Relaxed point defects in Li2MgHfO4 (P-4m2)

Each is one defect in a periodic cell, named by the atoms that it adds and removes. Nearby atoms may have rearranged, and its site needn't be the most stable one. Unless it was free, the lattice is the bulk crystal's, which may come from another functional.

One O vacancy (Hf16Li32Mg16O63), relaxed in r2SCAN:
127
Lattice="-8.337 -8.337 0 8.337 -8.337 0 0 25.011 9.086" pbc="T T T"
Li 0 -12.504 0.001
Li 0 -8.344 0.012
Mg -2.09 -6.253 0.009
Mg 2.09 -6.253 0.009
Li 0 -4.161 0.012
Li 0 -0.001 0.001
O -2.087 -12.505 0.148
O 2.087 -12.505 0.148
O -6.25 -8.338 0.148
O 6.25 -8.338 0.148
O -2.083 -8.335 0.155
O 2.083 -8.335 0.155
O -2.083 -4.171 0.155
O 2.083 -4.171 0.155
Li 0 -10.424 1.949
Li -4.168 -2.084 1.943
Li 0 -2.081 1.949
Li 4.168 -2.084 1.943
Li -4.168 -6.253 1.953
Li 0 -6.253 1.985
Li 4.168 -6.253 1.953
Li 0 2.084 1.957
O -2.087 -6.253 2.095
O 2.087 -6.253 2.095
O -6.251 -2.084 2.081
O -2.086 -2.085 2.081
O 2.086 -2.085 2.081
O 6.251 -2.084 2.081
O -2.094 2.084 2.08
O 2.094 2.084 2.08
Hf -6.253 -4.168 2.249
Hf 6.253 -4.168 2.249
Hf -2.084 -0.001 2.249
Hf 2.084 -0.001 2.249
Hf -2.085 -8.34 2.254
O 0 -8.34 2.341
Hf 2.085 -8.34 2.254
O -4.167 -4.168 2.331
Hf -2.085 -4.166 2.254
O 0 -4.165 2.341
Hf 2.085 -4.166 2.254
O 4.167 -4.168 2.331
O -4.17 -0.001 2.331
O 0 -0.012 2.32
O 4.17 -0.001 2.331
O 0 4.181 2.32
O -2.098 -0.01 4.277
O 2.098 -0.01 4.277
O -6.253 4.172 4.286
O -2.098 4.178 4.277
O 2.098 4.178 4.277
O 6.253 4.172 4.286
O -2.084 8.333 4.286
O 2.084 8.333 4.286
Mg 0 -4.163 4.541
Li -2.086 -2.079 4.54
Li 2.086 -2.079 4.54
Mg -4.173 -0.006 4.538
Mg 0 0.011 4.541
Mg 4.173 -0.006 4.538
Li -6.254 2.084 4.534
Li -2.156 2.084 4.521
Li 2.156 2.084 4.521
Li 6.254 2.084 4.534
Mg -4.173 4.175 4.538
Mg 0 4.157 4.541
Mg 4.173 4.175 4.538
Li -2.086 6.247 4.54
Li 2.086 6.247 4.54
Mg 0 8.331 4.541
O 0 -2.075 4.798
O -4.168 2.084 4.795
O 4.168 2.084 4.795
O 0 6.244 4.798
O -4.168 6.253 4.797
O 4.168 6.253 4.797
O 0 10.421 4.79
O -4.169 8.338 6.742
O 0 8.335 6.74
O 4.169 8.338 6.742
O -4.169 12.505 6.742
O 0 12.508 6.74
O 4.169 12.505 6.742
O 0 4.156 6.754
Hf 0 6.249 6.826
Hf -4.168 10.421 6.829
Hf 0 10.421 6.823
Hf 4.168 10.421 6.829
Hf -4.168 14.59 6.827
Hf 0 14.593 6.826
Hf 4.168 14.59 6.827
O 0 16.687 6.754
Hf 0 18.758 6.867
O -2.084 6.249 6.993
O 2.084 6.249 6.993
O -6.26 10.421 7.001
O -2.085 10.421 6.992
O 2.085 10.421 6.992
O 6.26 10.421 7.001
O -2.084 14.593 6.993
O 2.084 14.593 6.993
Li -2.083 8.336 7.128
Li 2.083 8.336 7.128
Li -6.252 12.502 7.12
Li -2.083 12.506 7.128
Li 2.083 12.506 7.128
Li 6.252 12.502 7.12
Li -2.085 16.678 7.12
Li 2.085 16.678 7.12
O 0 10.421 8.923
O -4.168 14.59 8.926
O 0 14.592 8.927
O 4.168 14.59 8.926
O -4.168 18.758 8.925
O 4.168 18.758 8.925
O 0 22.924 8.927
O 0 18.758 8.954
Mg -2.084 10.421 9.08
Mg 2.084 10.421 9.08
Li -4.168 12.506 9.084
Li 4.168 12.506 9.084
Mg -6.253 14.588 9.081
Mg -2.084 14.591 9.081
Mg 2.084 14.591 9.081
Mg 6.253 14.588 9.081
Li -4.169 16.674 9.084
Li 4.169 16.674 9.084
